Relaxed structures from a DFT study of these cases:
- an O vacancy with added N near the interface of amorphous Al2O3 on amorphous InGaZn4O7
- an O vacancy near the interface of amorphous Al2O3 on amorphous InGaZn4O7

They can include metastable forms and reference structures, such as a clean host or a free molecule. Learned potentials proposed many of the starting structures, and made any amorphous part.

A periodic cell (Al52Ga11In11NO154Zn44, charge +1), relaxed in r2SCAN:
273
Lattice="11 0 0 0 11 0 0 0 25.5228" pbc="T T T"
O 2.172 0.4 0.05
Al 3.608 1.463 0.115
N 5.516 3.912 0.202
O 8.559 7.765 0.206
Zn 0.572 1.394 0.311
Zn 2.275 7.039 0.373
Al 10.86 4.586 0.479
Zn 10.534 7.922 0.53
Zn 5.064 8.669 0.492
Ga 6.632 0.59 0.565
O 7.016 9.81 0.668
O 3.168 8.905 0.791
In 7.786 5.809 0.894
Zn 8.634 2.38 1.426
O 3.014 5.674 1.424
O 6.06 7.278 1.482
O 3.906 1.991 1.75
O 10.445 1.639 1.891
O 6.895 1.461 2.146
O 0.869 7.656 2.103
O 7.882 4.027 2.22
O 10.993 4.525 2.245
In 7.755 8.514 2.192
In 5.734 3.34 2.304
Zn 4.492 6.555 2.386
Zn 1.466 5.785 2.651
O 8.765 6.665 2.662
Zn 2.357 8.955 2.665
Zn 10.744 10.958 2.842
O 9.564 9.42 2.978
Ga 3.068 1.017 3.095
O 1.694 10.743 3.058
Zn 0.392 2.819 3.254
O 4.892 4.997 3.433
Zn 10.519 7.743 3.582
O 3.816 7.982 3.613
O 6.976 9.653 3.711
O 4.455 0.049 3.81
In 9.02 4.861 3.781
Zn 6.364 0.707 3.863
O 2.198 2.468 3.915
O 5.519 2.588 4.408
O 2.022 5.521 4.508
Zn 5.255 9.05 4.451
Ga 8.684 10.073 4.639
In 3.492 3.894 4.718
O 10.325 0.211 4.824
O 10.27 3.402 4.801
Zn 5.757 5.859 4.924
O 0.98 8.416 4.857
O 10.03 6.343 5.099
Zn 2.674 7.355 5.097
Zn 1.056 10.36 5.273
O 7.709 0.502 5.378
O 7.602 5.107 5.356
O 6.409 7.487 5.612
Zn 4.363 0.64 5.677
In 0.464 4.876 5.806
O 8.994 8.685 5.811
Zn 9.486 1.633 5.927
Ga 8.17 6.936 5.97
O 2.518 0.317 6.165
In 6.501 3.312 6.205
O 4.705 4.706 6.162
O 5.038 9.831 6.228
In 10.819 7.985 6.633
O 1.925 3.63 6.691
O 3.346 7.75 6.848
Zn 6.67 10.839 6.902
Zn 1.577 1.712 6.979
O 5.463 1.518 7.052
O 8.26 2.531 7.143
Zn 5.433 8.211 7.269
Zn 2.967 9.659 7.34
O 0.876 9.565 7.408
O 0.655 6.212 7.476
O 10.783 1.533 7.589
O 8.819 6.948 7.768
Zn 4.744 5.144 8.035
Zn 2.436 6.826 8.234
O 6.306 4.06 8.259
O 6.795 9.614 8.386
Zn 9.772 2.914 8.524
Ga 2.046 3.859 8.547
O 5.663 6.789 8.546
Zn 4.29 1.215 8.562
Zn 0.137 10.879 8.601
Zn 7.051 2.351 8.766
O 2.643 2.154 8.93
Zn 7.361 5.649 8.862
O 3.918 10.331 8.923
Zn 10.304 5.756 8.954
O 3.177 5.144 9.173
In 8.38 8.543 9.187
O 8.857 4.5 9.333
O 0.457 4.025 9.418
O 9.604 10.157 9.645
O 5.755 1.389 9.92
O 2.424 7.735 9.869
O 8.629 2.054 10.04
Zn 5.73 10.237 10.032
O 1.22 10.979 10.237
O 10.484 7.164 10.27
O 7.579 7.083 10.436
Zn 5.579 7.297 10.397
In 2.894 9.621 10.661
Ga 8.63 0.379 10.759
In 2.193 1.7 10.974
Ga 8.476 3.679 11.074
Ga 1.131 7.269 11.053
Zn 3.518 5.117 11.201
O 4.813 8.859 11.241
O 7.274 10.294 11.234
O 6.656 3.898 11.319
Ga 5.481 2.461 11.365
Zn 0.472 4.385 11.369
Zn 10.851 9.997 11.373
O 3.791 3.198 11.621
Zn 9.037 6.927 11.726
O 3.514 0.315 11.805
O 9.668 4.915 11.816
O 4.986 6.133 11.927
O 1.752 5.767 12.031
O 1.24 8.824 12.037
O 9.798 0.398 12.168
O 0.768 2.639 12.159
Zn 6.512 5.284 12.734
O 9.433 8.616 12.664
O 8.467 2.615 12.849
Zn 4.751 7.827 12.935
Zn 7.807 9.597 12.94
O 5.684 1.564 13.084
Ga 10.2 1.963 13.111
Al 4.159 0.523 13.396
O 8.048 6.183 13.565
Zn 0.058 8.57 13.655
Zn 9.716 5.234 13.753
Zn 4.275 3.286 13.861
O 3.044 7.514 13.85
Al 2.021 6.062 13.973
O 6.393 8.292 14.023
Ga 7.119 2.387 14.068
Zn 1.59 2.612 14.125
O 2.701 4.409 14.198
O 0.24 6.636 14.166
O 3.245 1.65 14.294
O 10.528 3.646 14.34
O 6.158 4.024 14.276
O 4.269 9.964 14.306
O 0.198 1.181 14.403
O 7.263 10.637 14.539
O 1.27 9.575 14.837
Al 7.632 7.294 14.885
Al 2.897 8.898 14.911
Al 5.859 9.713 15.128
Al 0.38 10.935 15.542
O 7.794 1.863 15.733
O 9.109 7.726 15.814
Al 8.19 0.166 15.916
O 4.356 5.687 15.925
Al 5.851 4.7 15.985
O 1.83 6.025 15.959
Al 0.157 6.687 15.985
O 9.735 10.342 15.979
O 4.567 3.228 16.141
Al 10.746 3.683 16.056
Al 2.967 4.412 16.072
O 6.915 6.282 16.149
O 1.496 3.219 16.215
O 10.085 5.34 16.456
O 5.315 0.128 16.557
O 3.209 8.394 16.569
O 6.516 8.876 16.551
O 0.947 0.488 17.03
O 7.317 4.082 16.975
Al 9.705 8.882 16.998
Al 4.801 1.761 17.073
O 0.318 8.134 17.061
O 9.846 2.767 17.196
Al 8.455 5.406 17.252
Al 3.478 6.492 17.311
Al 1.626 1.964 17.482
Al 7.944 2.468 17.512
O 7.772 0.019 17.679
Al 6.407 7.455 17.662
Al 1.903 8.618 17.772
Al 6.16 10.215 17.834
O 3.048 4.737 17.854
O 3.284 1.477 17.975
O 6.117 2.238 18.225
O 5.048 6.508 18.3
O 7.859 6.679 18.404
O 2.438 7.197 18.612
O 9.339 9.255 18.712
O 2.081 9.966 18.848
O 1.086 2.927 18.862
O 9.146 4.556 18.919
O 5.894 8.826 18.856
Al 10.172 3.043 19.043
O 8.762 1.873 19.099
Al 8.889 0.082 19.264
Al 3.167 0.292 19.289
Al 2.468 4.164 19.367
Al 5.709 3.142 19.673
O 4.854 10.872 19.662
Al 8.084 5.597 19.809
O 3.929 3.22 20.044
O 6.444 4.794 20.024
Al 5.149 6.081 20.008
O 1.158 5.248 20.075
Al 9.797 8.245 20.114
O 10.553 0.147 20.239
O 0.544 8.247 20.163
Al 1.986 6.954 20.311
Al 4.851 8.958 20.306
Al 1.038 10.002 20.427
O 7.63 10.789 20.542
O 3.568 5.734 20.639
O 9.065 6.717 20.734
O 2.204 0.43 20.762
O 10.558 2.986 20.896
O 3.153 8.541 20.926
O 5.747 7.425 20.96
Al 6.031 0.393 21.075
O 5.88 2.159 21.111
Al 0.65 4.267 21.413
Al 10.74 1.363 21.618
O 9.301 9.01 21.631
Al 4.207 2.785 21.828
O 5.36 9.765 21.854
O 2.322 3.736 22.051
O 1.82 6.709 22.135
Al 8.361 10.423 22.173
Al 8.799 7.215 22.435
O 0.841 10.003 22.356
Al 2.292 0.359 22.538
O 9.267 0.989 22.496
Al 3.386 5.509 22.493
O 3.987 1.143 22.576
O 4.922 4.304 22.644
Al 5.698 8.054 22.683
Al 2.831 8.221 22.703
O 6.776 0.395 22.925
O 1.043 1.643 22.915
O 10.856 4.787 22.935
O 8.026 5.58 22.861
O 4.234 7.102 23.084
O 7.383 7.948 23.149
O 7.85 3.25 23.27
O 10.342 7.461 23.338
Al 6.56 4.51 23.361
Al 10.551 9.28 23.455
O 3.159 9.977 23.503
Al 4.979 10.714 23.497
Al 7.99 1.556 23.579
Al 9.189 4.452 23.566
Al 0.834 6.405 23.67
Al 1.727 3.288 23.776
O 8.866 9.907 23.876
O 2.379 5.171 24.044
O 1.886 7.945 24.223
O 5.656 9.128 24.231
O 3.144 2.753 24.621
Al 7.605 8.931 24.673
O 5.039 0.565 25.121
O 6.381 5.017 25.064
O 0.246 9.588 25.128
Al 2.072 9.657 25.058
O 0.552 3.21 25.152
O 8.085 1.432 25.301
O 9.23 4.582 25.326
O 0.388 6.163 25.433
Zn 3.695 4.487 25.473

A periodic cell (Al52Ga11In11NO154Zn44, charge +4, net moment 1 μB), relaxed in r2SCAN:
273
Lattice="11 0 0 0 11 0 0 0 25.5228" pbc="T T T"
Zn 3.44 4.507 0.014
O 2.225 0.43 0.086
Al 3.663 1.455 0.142
Zn 0.569 1.388 0.266
Al 10.732 4.63 0.32
O 8.629 7.771 0.255
N 5.433 4.15 0.379
Zn 2.239 7.088 0.408
Zn 5.117 8.626 0.461
Ga 6.673 0.526 0.582
Zn 10.573 7.955 0.582
O 7.053 9.758 0.676
O 3.239 8.906 0.81
In 7.822 5.827 0.889
O 3.01 5.692 1.437
O 6.093 7.188 1.43
Zn 8.656 2.301 1.514
O 4.007 1.981 1.779
O 10.463 1.594 1.875
O 10.886 4.519 2.109
O 0.907 7.643 2.112
O 6.91 1.397 2.183
O 7.809 3.987 2.163
In 7.787 8.491 2.216
Zn 4.532 6.508 2.414
In 5.742 3.19 2.539
Zn 1.384 5.727 2.615
O 8.751 6.624 2.663
Zn 2.425 8.939 2.698
Zn 10.787 10.927 2.854
O 9.599 9.382 3.002
Ga 3.091 0.996 3.115
O 1.731 10.715 3.062
Zn 0.38 2.837 3.19
O 4.877 4.904 3.441
Zn 10.561 7.728 3.626
O 3.857 7.918 3.635
O 7.005 9.601 3.745
O 4.467 0.006 3.828
O 2.198 2.483 3.838
In 8.987 4.836 3.765
Zn 6.399 0.578 3.904
O 5.524 2.463 4.526
O 1.97 5.52 4.479
Zn 5.284 8.986 4.49
O 10.265 3.405 4.742
Ga 8.738 10.046 4.671
O 10.353 0.196 4.829
In 3.387 3.896 4.802
O 1.004 8.402 4.887
Zn 5.74 5.814 4.95
O 9.992 6.337 5.094
Zn 2.676 7.334 5.12
O 7.578 5.061 5.341
Zn 1.089 10.36 5.299
O 7.747 0.459 5.417
O 6.398 7.445 5.64
Zn 4.418 0.657 5.699
In 0.415 4.876 5.81
O 8.998 8.671 5.857
Zn 9.5 1.598 5.958
Ga 8.173 6.913 5.994
O 2.564 0.333 6.162
In 6.523 3.287 6.242
O 4.698 4.662 6.177
O 5.08 9.823 6.239
O 1.908 3.629 6.663
In 10.822 8.001 6.671
O 3.393 7.761 6.868
Zn 1.596 1.686 7.026
Zn 6.709 10.815 6.951
O 5.513 1.488 7.126
O 8.275 2.523 7.167
Zn 5.438 8.221 7.308
O 0.898 9.593 7.402
Zn 2.959 9.674 7.376
O 0.658 6.221 7.462
O 10.784 1.528 7.586
O 8.793 6.918 7.792
Zn 4.726 5.104 8.056
Zn 2.437 6.827 8.239
O 6.318 4.059 8.286
O 6.75 9.521 8.398
Ga 2.026 3.86 8.539
O 5.672 6.752 8.542
Zn 4.288 1.215 8.61
Zn 9.786 2.906 8.557
Zn 0.135 10.881 8.623
Zn 7.054 2.324 8.793
O 2.618 2.146 8.902
Zn 7.342 5.638 8.918
Zn 10.282 5.761 8.95
O 3.923 10.321 8.952
O 3.158 5.145 9.163
O 8.83 4.501 9.346
In 8.397 8.525 9.255
O 0.424 4.034 9.388
O 9.592 10.174 9.627
O 2.397 7.757 9.857
O 5.758 1.381 9.957
O 8.623 2.054 10.047
Zn 5.713 10.224 10.063
O 10.447 7.19 10.242
O 1.209 10.986 10.255
O 7.55 7.038 10.445
Zn 5.542 7.277 10.407
In 2.875 9.62 10.705
Ga 8.623 0.378 10.766
In 2.182 1.709 10.987
Ga 1.099 7.279 11.038
Ga 8.451 3.677 11.105
Zn 3.478 5.115 11.243
O 4.809 8.848 11.249
O 7.302 10.21 11.184
O 6.629 3.921 11.328
Ga 5.445 2.49 11.38
Zn 0.45 4.396 11.363
Zn 10.838 10.014 11.413
O 3.743 3.196 11.566
Zn 9.02 6.907 11.749
O 3.51 0.321 11.82
O 9.65 4.928 11.817
O 4.964 6.138 11.927
O 1.718 5.779 12.019
O 1.224 8.822 12.036
O 9.764 0.403 12.191
O 0.748 2.662 12.15
O 9.437 8.62 12.623
O 8.463 2.629 12.822
Zn 6.495 5.311 12.758
Zn 7.804 9.571 12.947
Zn 4.752 7.819 12.972
O 5.658 1.615 13.096
Ga 10.2 1.985 13.116
Al 4.156 0.522 13.415
O 8.042 6.191 13.592
Zn 0.044 8.541 13.666
Zn 9.698 5.225 13.77
O 3.031 7.502 13.851
Ga 7.114 2.447 14.045
Zn 4.296 3.275 13.98
Al 1.994 6.063 13.995
Zn 1.602 2.634 14.138
O 6.393 8.255 14.071
O 2.698 4.411 14.202
O 0.214 6.617 14.183
O 6.174 4.073 14.317
O 4.279 9.94 14.289
O 0.248 1.189 14.356
O 3.25 1.629 14.354
O 10.482 3.638 14.377
O 7.238 10.638 14.499
O 1.272 9.566 14.814
Al 2.895 8.89 14.906
Al 7.651 7.274 14.952
Al 5.867 9.691 15.139
Al 0.396 10.939 15.492
O 7.792 1.909 15.68
Al 8.214 0.218 15.818
O 9.179 7.726 15.793
O 4.363 5.702 15.945
O 9.731 10.359 15.862
Al 5.867 4.725 16.045
O 1.805 6.031 15.971
Al 0.103 6.699 16.017
O 4.552 3.238 16.137
Al 10.702 3.705 16.096
Al 2.942 4.444 16.087
O 1.466 3.232 16.228
O 6.97 6.285 16.26
O 5.316 0.076 16.515
O 10.053 5.346 16.558
O 3.216 8.41 16.57
O 6.64 8.885 16.571
Al 9.74 8.943 16.928
O 0.882 0.459 17.024
Al 4.736 1.705 16.977
O 7.266 4.056 17.11
O 0.332 8.173 17.076
O 9.8 2.769 17.229
Al 3.484 6.54 17.31
Al 1.571 1.938 17.456
Al 7.901 2.396 17.517
Al 8.441 5.35 17.46
O 7.814 0.162 17.609
Al 6.461 7.483 17.742
Al 1.92 8.671 17.785
Al 6.264 10.246 17.768
O 3.244 1.461 17.921
O 3.066 4.759 17.87
O 6.022 2.135 18.183
O 5.046 6.581 18.309
O 7.798 6.631 18.611
O 2.446 7.236 18.619
O 9.334 9.353 18.625
O 1.036 2.914 18.843
O 5.908 8.947 18.87
O 2.126 10.023 18.869
Al 10.133 3.048 19.075
O 9.146 4.572 19.056
O 8.714 1.924 19.15
Al 8.898 0.15 19.255
Al 3.168 0.373 19.323
Al 2.366 4.136 19.302
Al 5.527 3.104 19.529
O 4.81 10.986 19.832
O 3.791 3.111 20.009
Al 5.132 6.119 19.991
Al 9.863 8.352 19.987
O 6.275 4.686 20.113
O 1.164 5.265 20.073
Al 8.21 5.627 20.103
O 0.595 8.346 20.155
O 10.544 0.177 20.252
Al 2.009 6.98 20.31
Al 4.897 9.038 20.345
Al 1.058 10.071 20.411
O 7.618 10.928 20.527
O 3.569 5.769 20.654
O 9.366 6.821 20.697
O 2.154 0.524 20.782
O 10.576 2.975 20.942
O 5.802 7.433 20.941
O 3.214 8.598 20.967
Al 6.035 0.506 21.111
O 5.993 2.35 21.098
Al 0.597 4.324 21.41
O 9.178 9.105 21.464
Al 10.806 1.359 21.658
Al 3.935 2.826 21.801
O 7.954 5.221 21.915
O 5.49 9.745 21.901
Al 6.559 3.959 21.956
O 2.245 3.692 22.055
O 1.85 6.759 22.14
Al 8.372 10.529 22.127
Al 8.968 7.513 22.279
O 0.84 10.085 22.391
Al 2.331 0.346 22.549
O 4.027 1.167 22.526
O 4.841 4.24 22.515
Al 3.433 5.546 22.487
O 9.333 1.01 22.579
Al 5.811 7.949 22.675
Al 2.9 8.23 22.72
O 6.8 0.476 22.922
O 10.744 4.932 22.86
O 1.098 1.62 23.012
O 4.286 7.096 23.11
O 7.75 3.237 23.154
O 7.492 7.592 23.235
Al 8.993 4.542 23.268
O 10.404 7.619 23.309
O 3.232 9.996 23.528
Al 5.063 10.677 23.489
Al 8.021 1.603 23.617
Al 0.816 6.463 23.628
Al 10.633 9.397 23.567
Al 1.721 3.251 23.784
O 8.851 9.841 23.803
O 2.352 5.166 24.001
O 1.915 7.997 24.24
O 5.808 9.066 24.205
O 3.185 2.8 24.688
Al 7.66 8.831 24.662
O 5.088 0.558 25.113
O 0.499 3.229 25.107
O 9.107 4.765 25.057
Al 2.145 9.687 25.094
O 6.253 4.77 25.207
O 0.296 9.671 25.216
O 8.067 1.475 25.335
O 0.377 6.203 25.391

A periodic cell (Al52Ga11In11NO154Zn44, charge +3), relaxed in r2SCAN:
273
Lattice="11 0 0 0 11 0 0 0 25.5228" pbc="T T T"
O 2.188 0.416 0.099
Al 3.608 1.473 0.15
O 8.576 7.77 0.216
Zn 0.549 1.373 0.295
N 5.437 4.322 0.331
Zn 2.229 7.085 0.428
Al 10.861 4.582 0.466
Zn 10.55 7.949 0.543
Zn 5.061 8.625 0.464
Ga 6.635 0.564 0.578
O 7.023 9.797 0.686
O 3.187 8.91 0.806
In 7.869 5.819 0.918
O 3.02 5.68 1.424
O 6.089 7.182 1.396
Zn 8.645 2.354 1.457
O 3.976 2.033 1.771
O 10.437 1.623 1.888
O 0.9 7.649 2.111
O 6.887 1.459 2.158
O 7.837 4.021 2.205
O 10.98 4.515 2.232
In 7.776 8.502 2.194
Zn 4.527 6.53 2.398
In 5.745 3.284 2.47
Zn 1.455 5.765 2.668
O 8.779 6.654 2.678
Zn 2.397 8.963 2.695
Zn 10.778 10.941 2.843
O 9.589 9.404 2.965
O 1.722 10.747 3.049
Ga 3.088 1.024 3.109
Zn 0.385 2.805 3.253
O 4.874 4.956 3.45
Zn 10.544 7.741 3.611
O 3.851 7.948 3.612
O 6.993 9.633 3.707
O 4.467 0.038 3.808
In 9.015 4.846 3.796
Zn 6.383 0.645 3.881
O 2.204 2.479 3.885
O 5.523 2.534 4.477
O 2.015 5.525 4.517
Zn 5.289 9.003 4.472
Ga 8.717 10.064 4.635
O 10.341 0.204 4.814
O 10.264 3.389 4.794
In 3.435 3.89 4.799
O 0.996 8.407 4.871
Zn 5.744 5.838 4.955
O 10.028 6.324 5.098
Zn 2.684 7.356 5.112
Zn 1.058 10.354 5.309
O 7.734 0.483 5.38
O 7.59 5.09 5.354
O 6.404 7.473 5.618
Zn 4.391 0.632 5.689
In 0.448 4.868 5.821
O 9.01 8.664 5.784
Zn 9.501 1.616 5.94
Ga 8.171 6.93 5.98
O 2.543 0.315 6.16
In 6.517 3.295 6.235
O 4.713 4.686 6.184
O 5.082 9.831 6.217
O 1.938 3.623 6.672
In 10.813 7.978 6.661
O 3.382 7.768 6.855
Zn 6.704 10.836 6.923
Zn 1.606 1.691 7.02
O 5.488 1.498 7.078
O 8.267 2.506 7.157
Zn 5.445 8.233 7.298
O 0.875 9.58 7.388
Zn 2.947 9.663 7.365
O 0.671 6.209 7.472
O 10.792 1.531 7.574
O 8.835 6.959 7.766
Zn 4.754 5.122 8.062
Zn 2.455 6.819 8.227
O 6.325 4.053 8.274
O 6.781 9.562 8.377
Zn 9.793 2.906 8.539
Ga 2.053 3.857 8.543
O 5.68 6.772 8.533
Zn 4.303 1.207 8.585
Zn 0.138 10.883 8.606
Zn 7.066 2.338 8.79
O 2.641 2.143 8.904
Zn 7.368 5.641 8.893
O 3.928 10.318 8.924
Zn 10.307 5.752 8.96
O 3.18 5.144 9.167
In 8.393 8.537 9.236
O 8.859 4.494 9.327
O 0.456 4.021 9.397
O 9.608 10.168 9.624
O 2.403 7.75 9.844
O 5.771 1.373 9.933
O 8.642 2.051 10.041
Zn 5.726 10.222 10.042
O 1.224 10.98 10.232
O 10.465 7.18 10.251
O 7.572 7.049 10.433
Zn 5.57 7.277 10.396
In 2.891 9.613 10.673
Ga 8.633 0.374 10.753
In 2.199 1.698 10.974
Ga 1.117 7.272 11.036
Ga 8.473 3.67 11.088
Zn 3.505 5.106 11.223
O 4.816 8.845 11.229
O 7.307 10.226 11.184
O 6.65 3.899 11.304
Ga 5.473 2.463 11.37
Zn 0.472 4.376 11.365
Zn 10.855 10.007 11.382
O 3.775 3.186 11.579
Zn 9.033 6.912 11.736
O 3.528 0.308 11.792
O 9.669 4.912 11.803
O 4.983 6.128 11.918
O 1.741 5.77 12.009
O 1.24 8.823 12.024
O 0.757 2.629 12.141
O 9.778 0.386 12.176
O 9.439 8.614 12.64
Zn 6.507 5.279 12.733
O 8.46 2.61 12.834
Zn 4.757 7.817 12.94
Zn 7.821 9.598 12.937
O 5.679 1.567 13.081
Ga 10.195 1.96 13.109
Al 4.157 0.516 13.392
O 8.05 6.178 13.553
Zn 0.059 8.562 13.647
Zn 9.718 5.226 13.747
O 3.043 7.51 13.835
Zn 4.283 3.269 13.91
Al 2.013 6.063 13.964
O 6.403 8.289 14.012
Ga 7.117 2.389 14.063
Zn 1.586 2.613 14.112
O 0.229 6.629 14.145
O 2.702 4.408 14.177
O 3.235 1.64 14.284
O 10.516 3.63 14.326
O 6.161 4.027 14.275
O 4.273 9.955 14.295
O 0.204 1.171 14.387
O 7.265 10.643 14.52
O 1.271 9.56 14.825
Al 7.641 7.29 14.876
Al 2.899 8.888 14.903
Al 5.867 9.71 15.11
Al 0.382 10.922 15.524
O 7.79 1.87 15.722
O 9.127 7.715 15.801
Al 8.2 0.176 15.894
O 4.354 5.694 15.918
O 1.816 6.026 15.935
Al 10.732 3.675 16.044
Al 5.847 4.704 15.986
Al 0.137 6.69 15.969
O 9.734 10.336 15.96
O 4.559 3.23 16.132
Al 2.949 4.43 16.055
O 6.924 6.281 16.144
O 1.487 3.218 16.199
O 10.074 5.33 16.439
O 5.315 0.13 16.546
O 6.541 8.878 16.537
O 3.212 8.388 16.563
O 0.948 0.466 17.017
O 7.302 4.082 16.99
Al 9.709 8.883 16.987
Al 4.792 1.76 17.067
O 0.318 8.13 17.06
O 9.836 2.756 17.189
Al 8.447 5.409 17.236
Al 3.485 6.504 17.308
Al 1.615 1.95 17.452
Al 7.933 2.46 17.508
O 7.777 0.041 17.663
Al 6.408 7.462 17.655
O 3.035 4.753 17.833
Al 1.903 8.623 17.764
Al 6.179 10.214 17.797
O 3.272 1.483 17.97
O 6.101 2.24 18.231
O 5.061 6.502 18.299
O 7.86 6.687 18.4
O 2.452 7.211 18.617
O 9.328 9.259 18.7
O 1.07 2.918 18.835
O 5.865 8.851 18.838
O 9.152 4.56 18.914
O 2.074 9.966 18.854
Al 10.162 3.041 19.03
O 8.754 1.88 19.105
Al 8.883 0.088 19.252
Al 3.145 0.304 19.288
Al 2.426 4.137 19.307
Al 5.688 3.164 19.662
O 4.821 10.894 19.702
Al 8.094 5.603 19.794
O 3.904 3.255 20.022
Al 5.154 6.119 20.013
O 6.447 4.813 20.082
O 1.184 5.241 20.078
Al 9.787 8.244 20.096
O 10.537 0.133 20.247
O 0.533 8.244 20.169
Al 1.994 6.963 20.31
Al 4.838 9.001 20.305
Al 1.03 9.995 20.42
O 7.62 10.814 20.536
O 3.587 5.788 20.673
O 9.068 6.71 20.738
O 2.169 0.454 20.762
O 10.573 2.978 20.895
O 3.145 8.576 20.947
O 5.75 7.467 20.965
Al 6.023 0.423 21.063
O 5.844 2.195 21.118
Al 0.656 4.264 21.407
Al 10.75 1.355 21.609
O 9.255 9 21.616
Al 4.141 2.799 21.794
O 5.357 9.793 21.869
O 2.322 3.705 22.058
O 1.814 6.734 22.143
Al 8.36 10.441 22.155
Al 8.793 7.264 22.417
O 0.836 10.002 22.365
Al 2.285 0.352 22.532
O 9.279 0.996 22.506
Al 3.376 5.553 22.486
O 3.957 1.172 22.593
O 4.891 4.312 22.65
Al 5.69 8.094 22.68
Al 2.82 8.245 22.715
O 6.773 0.425 22.92
O 1.041 1.629 22.949
O 10.847 4.806 22.92
O 8.007 5.596 22.854
Al 6.581 4.507 23.109
O 4.236 7.127 23.115
O 7.854 3.26 23.225
O 7.364 7.929 23.186
O 10.327 7.483 23.353
Al 9.194 4.468 23.539
Al 10.557 9.299 23.479
O 3.155 9.999 23.527
Al 4.978 10.753 23.493
Al 7.994 1.562 23.571
Al 0.822 6.424 23.668
Al 1.724 3.246 23.765
O 8.86 9.918 23.873
O 2.345 5.178 24.014
O 1.876 7.961 24.244
O 5.662 9.172 24.241
O 3.163 2.792 24.672
Al 7.606 8.938 24.673
O 5.057 0.633 25.118
O 0.55 3.204 25.145
O 6.388 4.738 25.064
Al 2.086 9.676 25.076
O 0.252 9.626 25.152
O 8.023 1.498 25.302
O 9.219 4.593 25.305
Zn 3.535 4.54 25.449
O 0.38 6.168 25.439
